Relaxed structures: amorphous In50Si30W20 oxide

A learned potential made each cell by melting and quenching, and DFT then relaxed it at 0 K.

A cell of the glass, with its volume free (In16O65Si10W7), relaxed in r2SCAN+rVV10:
98
Lattice="11.1058 0 0 0 11.1058 0 0 0 11.1058" pbc="T T T"
In 10.736 8.636 0.037
O 6.408 0.055 0.086
In 5.182 4.38 0.136
O 0.39 5.379 0.094
In 7.932 2.597 0.192
O 3.189 5.055 0.503
W 8.233 6.333 0.532
O 0.55 0.472 0.608
O 8.565 4.615 0.807
O 1.556 2.932 1.012
O 6.015 2.625 1.085
O 9.696 7.216 1.137
O 1.32 9.071 1.099
W 1.582 4.77 1.243
In 4.888 0.79 1.529
In 10.886 2.091 1.759
O 8.841 1.809 1.94
O 4.287 9.985 1.885
O 7.252 7.039 1.966
O 5.717 4.927 2.235
O 4.73 7.317 2.41
O 1.811 5.937 2.619
O 0.057 3.993 2.729
Si 1.426 9.234 2.661
O 3.914 2.263 2.772
Si 5.998 6.401 2.792
O 8.808 9.527 2.83
Si 4.337 8.797 2.911
In 5.907 3.104 3.219
In 8.244 0.379 3.271
O 1.319 10.732 3.265
O 6.231 0.863 3.35
O 0.205 8.373 3.423
O 2.744 8.563 3.382
O 10.94 1.608 3.877
Si 9.863 8.968 3.903
O 5.312 9.121 4.178
Si 3.453 2.545 4.337
O 1.913 3.003 4.448
O 6.398 6.375 4.386
Si 0.477 0.259 4.505
In 1.924 6.791 4.478
W 0.147 3.708 4.632
O 9.345 3.804 4.718
O 4.346 3.877 4.669
O 10.225 10.378 4.717
O 6.832 3.496 5.042
O 9.248 7.916 4.99
O 0.581 5.362 5.08
O 3.854 1.246 5.198
O 8.474 1.33 5.179
In 5.333 11.023 5.163
O 3.737 6.659 5.449
In 6.807 8.145 5.447
Si 8.26 2.92 5.545
O 7.172 10.168 5.828
O 1.171 0.205 5.925
In 5.425 5.124 5.952
O 1.886 8.197 6.154
O 0.016 2.978 6.309
O 4.218 9.735 6.547
In 8.959 10.953 6.621
Si 9.55 7.737 6.664
W 3.733 8.054 6.822
O 5.494 7.311 6.996
O 8.015 7.584 7.112
O 10.098 9.209 7.138
O 8.248 2.861 7.161
O 10.617 6.681 7.156
O 2.841 2.58 7.257
In 0.981 1.576 7.403
O 4.117 5.033 7.636
O 6.897 5.039 7.63
In 0.932 8.732 7.96
O 10.318 0.604 8.086
Si 7.866 3.91 8.37
W 3.057 3.875 8.456
O 3.124 7.93 8.46
O 5.074 0.217 8.656
O 7.964 0.155 8.686
O 1.52 4.742 8.714
In 6.821 6.866 8.734
O 9.228 4.497 8.965
In 10.795 5.743 9.082
O 1.573 10.364 9.264
O 1.495 2.028 9.427
O 6.264 8.841 9.367
Si 9.484 0.376 9.49
W 6.385 10.609 9.493
O 6.994 3.218 9.562
O 0.403 7.631 9.569
O 4.046 3.31 9.84
O 8.614 7.009 9.96
O 9.651 10.094 10.251
O 9.522 1.696 10.375
W 1.809 0.587 10.457
O 6.44 5.973 10.674
O 3.446 0.685 11.088

A cell of the glass, with its volume free (In18O68Si10W7), relaxed in r2SCAN+rVV10:
103
Lattice="11.2107 0 0 0 11.2107 0 0 0 11.2107" pbc="T T T"
O 2.847 1.478 0.075
In 2.089 7.892 0.053
O 6.99 9.746 0.215
O 1.219 10.15 0.177
In 8.568 5.078 0.469
O 5.285 0.539 0.58
In 5.149 6.156 0.574
O 3.395 4.752 0.704
O 7.179 6.634 0.658
In 9.473 1.16 0.934
In 8.532 8.299 0.889
O 6.302 3.918 1.075
Si 3.912 1.117 1.247
O 3.893 7.713 1.286
O 9.89 10.21 1.259
Si 6.46 10.874 1.268
O 1.226 3.507 1.362
O 9.868 6.611 1.384
Si 0.235 9.87 1.439
O 1.405 6.184 1.453
O 9.528 3.29 1.558
O 0.491 8.283 1.608
O 7.647 0.657 1.753
Si 2.158 4.749 1.777
O 3.37 10.988 2.039
Si 0.047 6.72 2.307
O 4.209 2.26 2.372
O 5.913 10.079 2.627
O 5.009 5.674 2.717
W 6.232 4.029 2.838
O 0.859 10.633 2.753
O 10.125 1.221 2.923
O 11.081 5.088 3.036
O 7.591 5.152 3.02
O 8.094 7.99 2.987
W 10.688 3.288 3.052
In 4.442 8.101 3.211
O 2.583 4.774 3.348
Si 2.417 10.629 3.255
O 6.864 2.55 3.603
O 0.926 2.45 3.751
O 2.716 9.136 3.812
O 0.216 7.268 3.883
In 8.348 1.234 4.04
Si 3.963 5.325 3.98
W 7.99 6.826 4.347
Si 6.102 10.354 4.282
O 9.55 3.243 4.382
O 4.83 3.978 4.401
O 2.452 0.429 4.499
In 3.967 1.934 4.451
O 7.691 10.504 4.583
In 0.265 0.676 4.735
O 3.71 6.724 4.717
O 5.343 0.45 4.769
O 9.24 5.672 4.801
O 5.524 8.927 4.834
O 6.33 6.394 4.881
In 1.372 8.434 5.257
O 11.17 9.9 5.443
In 11.164 5.741 5.46
O 9.561 0.786 5.686
O 8.384 7.918 5.759
O 0.71 3.915 5.959
In 9.14 9.846 6.119
O 3.154 2.595 6.297
In 5.525 7.431 6.513
O 1.22 6.956 6.613
O 0.755 1.312 6.764
W 1.623 2.907 7.134
O 4.504 5.711 7.163
O 7.372 5.638 7.278
O 3.952 8.642 7.261
O 10.112 5.876 7.419
In 9.992 1.001 7.751
O 9.787 8.481 7.81
O 8.371 10.928 7.839
O 2.088 4.616 8.011
W 8.521 6.742 7.957
O 7.022 8.116 7.99
O 10.404 2.917 8.219
O 2.658 10.975 8.417
In 0.651 6.149 8.605
W 3.952 9.8 8.641
W 3.852 5.398 8.795
O 5.528 10.611 8.836
O 11.023 10.592 8.9
O 1.762 2.256 8.95
Si 10.477 9.067 9.184
In 7.404 9.779 9.257
O 4.114 3.765 9.419
O 5.1 6.319 9.731
O 2.491 6.399 9.709
O 8.702 6.379 9.66
O 0.409 8.007 9.697
Si 10.342 3.27 9.808
In 1.338 0.458 9.981
O 0.252 4.449 10.071
O 3.562 8.964 10.138
O 9.188 9.072 10.202
O 8.849 3.633 10.273
O 10.73 1.762 10.567
In 2.226 3.429 10.619

A cell of the glass, with its volume free (In18O67Si11W6), relaxed in r2SCAN+rVV10:
102
Lattice="11.0814 0 0 0 11.0814 0 0 0 11.0814" pbc="T T T"
O 7.748 8.446 0.203
O 2.628 1.872 0.336
In 7.992 4.931 0.3
O 0.164 8.221 0.281
O 5.238 1.35 0.372
O 7.544 0.006 0.472
In 0.608 1.697 0.51
Si 10.864 6.668 0.458
Si 3.914 7.134 0.573
In 9.331 9.984 0.571
O 4.159 5.577 0.836
O 5.268 8.003 0.776
O 0.371 10.683 0.97
Si 6.251 0.466 1.293
Si 6.772 7.812 1.32
O 6.968 3.493 1.576
O 6.945 6.209 1.55
O 9.531 1.622 1.672
O 2.877 7.885 1.656
O 0.171 6.253 1.943
O 5.215 10.49 2.011
O 0.982 2.933 2.117
In 5.382 4.875 2.346
O 9.648 9.192 2.514
W 8.351 2.544 2.58
O 6.846 1.201 2.669
O 7.123 8.529 2.742
O 9.111 4.202 2.833
O 2.54 10.894 2.787
In 0.599 9.595 2.87
In 0.091 4.591 3.002
Si 4.087 10.527 3.17
Si 3.138 7.779 3.279
O 4.201 3.341 3.373
In 1.428 1.517 3.535
Si 8.488 8.764 3.607
O 3.771 6.35 3.655
O 4.078 9.014 3.771
O 1.629 8.048 3.875
O 0.155 0.036 4.192
O 6.295 5.181 4.193
O 4.641 0.547 4.265
O 8.628 1.946 4.271
O 9.063 7.483 4.393
O 0.13 3.018 4.503
O 8.24 10.079 4.563
In 6.679 0.385 4.789
W 4.278 2.568 4.965
O 0.162 5.44 5.003
In 7.929 6.005 5.143
O 2.597 1.917 5.155
O 6.155 2.474 5.212
In 9.697 0.421 5.455
In 4.915 6.084 5.47
O 6.45 7.67 5.595
In 1.399 6.905 5.696
W 10.803 3.719 6.113
O 4.084 3.997 6.124
O 9.003 4.315 6.076
O 3.355 7.14 6.297
O 0.364 8.534 6.408
O 7.82 0.862 6.539
O 5.725 10.086 6.485
O 10.489 2.071 6.672
O 4.514 1.418 6.831
In 7.474 2.937 6.862
O 6.701 5.352 6.869
Si 6.452 8.619 6.907
O 1.247 4.192 7.004
O 10.084 10.605 7.304
O 7.9 8.942 7.592
W 4.737 11.042 7.927
W 10.748 9.027 7.985
O 3.557 9.745 8.047
O 1.578 6.472 8.096
In 4.034 3.275 8.23
O 5.702 7.899 8.154
In 3.68 7.478 8.327
Si 6.156 5.168 8.399
In 8.259 0.039 8.464
O 6.128 3.488 8.461
O 4.556 5.451 8.546
O 10.031 7.416 8.45
O 10.407 4.143 8.553
O 8.535 2.199 8.652
W 1.034 4.965 8.881
O 1.1 9.388 8.944
O 6.179 10.911 8.963
O 3.931 1.338 9.182
O 2.35 3.881 9.326
In 8.172 7.703 9.406
Si 9.755 2.857 9.489
O 7.171 5.773 9.522
O 9.41 9.763 9.578
O 10.906 1.766 9.74
O 3.121 7.581 10.3
O 0.665 5.652 10.518
Si 3.772 0.964 10.827
O 3.489 10.464 10.834
O 9.349 3.537 10.872
In 1.841 9.333 10.916
O 9.364 6.447 11.014

A cell of the glass, with its volume free (In16O65Si10W7), relaxed in r2SCAN+rVV10:
98
Lattice="11.1188 0 0 0 11.1188 0 0 0 11.1188" pbc="T T T"
In 9.541 7.933 0.069
O 2.29 8.177 0.133
O 9.469 0.114 0.217
O 4.721 3.013 0.273
O 9.955 4.447 0.261
O 4.553 8.742 0.306
O 8.158 6.43 0.445
In 6.37 7.653 0.433
O 1.382 4.736 0.733
O 6.601 1.284 0.76
W 1.856 6.521 1.001
O 0.122 7.054 1.028
Si 8.645 5.019 1.082
O 7.491 3.931 1.201
In 3.007 9.999 1.174
O 0.737 10.347 1.262
O 5.509 6.166 1.693
W 4.6 2.013 1.868
O 9.689 9.035 1.882
O 6.588 9.229 1.999
In 11.061 4.041 2.134
O 4.215 0.276 2.203
O 9.999 2.269 2.192
In 7.901 2.238 2.33
O 3.223 2.934 2.488
O 9.369 5.366 2.562
O 2.468 6.48 2.626
W 0.036 9.267 2.947
O 8.161 0.152 3.043
O 5.846 2.417 3.042
O 2.007 9.192 2.999
W 5.395 6.212 3.464
W 7.231 9.862 3.523
O 1.39 1.231 3.586
O 10.938 7.753 3.901
O 4.829 7.869 3.869
O 10.605 10.512 4.035
In 10.515 1.735 4.122
O 0.551 3.933 4.065
O 4.347 4.931 4.097
O 7.048 6.046 4.073
In 9.13 6.621 4.243
In 2.557 3.861 4.322
O 8.217 8.623 4.279
O 8.488 2.444 4.449
In 3.11 8.742 4.725
O 5.991 10.499 4.736
Si 1.866 0.987 5.082
O 3.045 2.094 5.412
O 2.362 10.615 5.488
O 6.2 3.179 5.801
Si 7.7 2.648 5.869
O 0.471 1.339 5.971
O 2.461 7.24 5.965
O 9.077 6.491 6.238
O 4.433 9.161 6.349
Si 5.58 10.299 6.343
O 2.978 4.556 6.392
O 7.753 1.229 6.673
O 8.706 3.624 6.712
In 4.535 2.59 6.799
O 0.451 5.931 6.897
O 4.816 0.48 6.968
O 6.927 9.978 7.182
W 2.302 5.989 7.271
Si 10.102 6.36 7.428
In 2.979 10.466 7.497
Si 7.801 0.095 7.83
In 11.035 0.777 7.896
O 0.891 9.888 7.861
O 9.317 10.835 8.153
O 2.243 1.15 8.319
Si 9.03 3.706 8.285
O 3.753 6.496 8.27
O 10.255 7.725 8.334
O 10.32 2.715 8.642
O 9.723 5.202 8.552
Si 0.442 8.619 8.748
O 4.768 3.13 8.756
O 1.815 4.837 8.831
O 1.676 7.566 8.865
O 3.722 9.312 8.992
O 7.024 0.604 9.195
O 7.816 3.558 9.276
O 5.451 7.156 9.768
In 0.271 4.028 9.927
W 3.756 7.761 9.853
Si 2.109 1.187 9.953
In 3.464 4.122 10.009
O 0.568 0.575 10.083
In 6.336 2.477 10.064
O 10.953 9.226 10.205
O 1.911 2.715 10.429
O 7.79 8.847 10.576
O 3.153 0.369 10.818
O 3.3 6.026 10.885
In 7.516 10.775 11.036
Si 10.914 10.679 11.095

A cell of the glass, with its volume free (In18O68Si10W7), relaxed in r2SCAN+rVV10:
103
Lattice="11.097 0 0 0 11.097 0 0 0 11.097" pbc="T T T"
O 4.109 4.061 0.24
O 10.445 7.994 0.178
Si 10.935 0.266 0.362
O 10.67 1.865 0.423
O 9.597 4.329 0.351
O 9.605 10.441 0.41
O 6.068 6.233 0.485
O 4.901 9.068 0.487
Si 6.332 1.459 0.564
O 6.751 10.98 0.603
O 7.613 2.496 0.69
O 1.45 3.956 0.761
Si 6.076 9.73 1.353
O 7.226 8.561 1.48
O 0.888 11.011 1.517
W 3.143 3.89 1.715
O 2.996 2.078 1.809
O 10.932 5.898 1.798
In 9.475 8.866 1.874
In 10.905 3.541 1.983
O 5.746 1.739 2.116
W 6.772 6.656 2.052
O 2.938 5.745 2.308
O 8.624 6.878 2.411
O 6.883 4.985 2.688
O 0.526 8.717 2.677
In 7.356 2.955 2.796
O 5.54 10.176 2.832
Si 1.242 10.176 2.865
In 1.355 6.834 3.016
O 4.439 3.885 3.107
O 2.849 10.162 3.062
In 4.009 0.957 3.174
O 9.303 3.673 3.257
O 5.521 7.23 3.257
O 1.491 3.814 3.352
O 8.873 9.769 3.563
In 9.508 5.666 3.875
In 4.173 5.691 4.113
In 4.373 9.047 4.126
O 0.564 10.948 4.085
O 2.988 7.43 4.42
O 2.583 1.838 4.676
O 7.38 1.865 4.68
O 0.162 6.337 4.679
Si 1.916 3.314 4.856
O 9.996 1.502 5.044
O 4.457 0.141 5.081
Si 8.877 9.32 5.091
O 7.876 5.608 5.199
O 9.419 7.807 5.409
Si 10.974 0.265 5.481
O 3.187 4.226 5.485
In 6.367 0.214 5.683
Si 8.656 1.997 5.738
O 7.35 9.451 5.666
O 0.716 3.455 5.883
O 1.176 8.695 5.917
O 9.926 10.202 5.961
O 4.73 8.769 6.17
O 4.551 6.015 6.31
O 8.81 3.42 6.444
O 6.247 3.986 6.381
W 11.079 7.513 6.414
In 2.909 0.809 6.504
In 3.077 7.574 6.609
O 0.876 0.587 6.657
O 8.147 0.922 6.877
W 8.158 5.137 6.916
W 4.616 4.245 6.96
O 1.301 6.321 7.017
O 9.854 5.727 7.109
O 4.134 2.455 7.287
In 6.367 8.66 7.481
O 7.224 6.658 7.556
In 0.555 4.429 7.653
O 6.149 10.872 7.793
O 10.581 8.186 8.009
O 2.884 10.819 8.233
Si 7.673 0.162 8.31
O 3.006 8.022 8.582
O 8.236 9.726 8.552
O 7.719 4.407 8.714
O 4.926 4.725 8.686
O 10.494 3.132 8.85
O 2.255 3.783 8.766
O 5.523 7.87 9.288
O 8.125 1.111 9.478
In 3.948 2.806 9.597
In 6.57 6.025 9.555
In 9.925 9.269 9.643
Si 2.162 10.982 9.636
O 0.145 5.753 9.754
O 0.452 10.889 9.933
In 8.738 2.984 9.989
O 2.419 1.383 10.224
In 0.946 2.897 10.15
W 3.813 8.294 10.18
O 8.55 6.517 10.325
O 5.434 1.717 10.375
O 2.654 9.752 10.576
O 3.221 6.95 11.036
W 10.15 6.087 11.062
